Relaxed point defects in PbTl2CdRb4Hg8S16 (F222)

Each is one defect in a periodic cell, named by the atoms that it adds and removes. Nearby atoms may have rearranged, and its site needn't be the most stable one. Unless it was free, the lattice is the bulk crystal's, which may come from another functional.

One interstitial Ag atom (AgCd2Hg16Pb2Rb8S32Tl4, net moment 1 μB), relaxed in r2SCAN+rVV10 with the lattice free:
65
Lattice="7.9035 -0.0637 8.526 -7.8635 -0.0361 8.4904 0.0632 -13.6656 17.0876" pbc="T T T"
S 2.571 -1.826 5.761
Hg -3.978 -0.087 5.782
Hg 0.079 -3.275 6.832
S -1.482 -1.536 7.045
Rb -4.126 -3.129 8.514
Pb 7.849 -0.066 8.541
Tl -0.032 -0.049 8.541
S -1.224 -5.497 9.932
Hg 0.035 -3.499 10.042
S 1.407 -1.598 9.988
S -6.552 -1.518 10.039
S 2.526 -5.13 11.123
S -2.552 -1.839 11.231
Hg 3.993 -0.192 11.177
S 5.407 -2.048 11.331
Cd 3.743 -3.483 12.636
Tl -3.921 -3.401 12.732
Rb 0.053 -6.906 12.833
S 5.282 -5.166 13.949
S -2.364 -4.876 14.146
S 2.45 -1.979 14.202
S 2.49 -8.921 14.338
Hg 3.834 -7.001 14.271
Hg -3.77 -6.772 14.399
S -6.293 -5.11 15.203
Hg -0.089 -10.311 15.517
Hg 0.093 -3.511 15.461
S -1.4 -8.362 15.623
S 1.534 -5.367 15.593
S -1.381 -1.64 15.566
Ag 5.942 -5.446 16.197
Pb -7.152 -7.02 16.973
Rb -3.893 -3.485 17.017
Tl 0.111 -6.906 17.066
Rb 4.041 -10.23 17.17
S 1.553 -8.396 18.546
S -1.391 -5.421 18.503
S -1.353 -12.124 18.562
Hg -0.088 -3.476 18.643
Hg 0.203 -10.317 18.671
S -6.301 -8.698 18.89
Hg -3.81 -6.954 19.64
Hg 4.02 -6.868 19.743
S 2.591 -4.977 19.742
S -2.402 -8.852 19.86
S 2.502 -11.722 19.994
S 5.41 -8.74 19.957
Tl -3.893 -10.378 21.277
Rb 0.121 -6.976 21.284
Rb 0.025 -13.661 21.404
Cd 3.951 -10.191 21.461
S -2.501 -11.857 22.843
S 5.476 -11.752 22.829
Hg 4.045 -13.598 22.937
S 2.623 -8.629 23.052
Hg 0.088 -10.363 24.039
S 1.49 -12.244 24.143
S -6.428 -12.178 24.173
S -1.204 -8.407 24.203
Rb 4.018 -10.377 25.594
S -1.478 -12.249 27.06
Hg -0.062 -10.397 27.284
Hg -3.914 -13.601 28.318
S 2.625 -11.989 28.314
Rb 0.049 -13.732 29.823
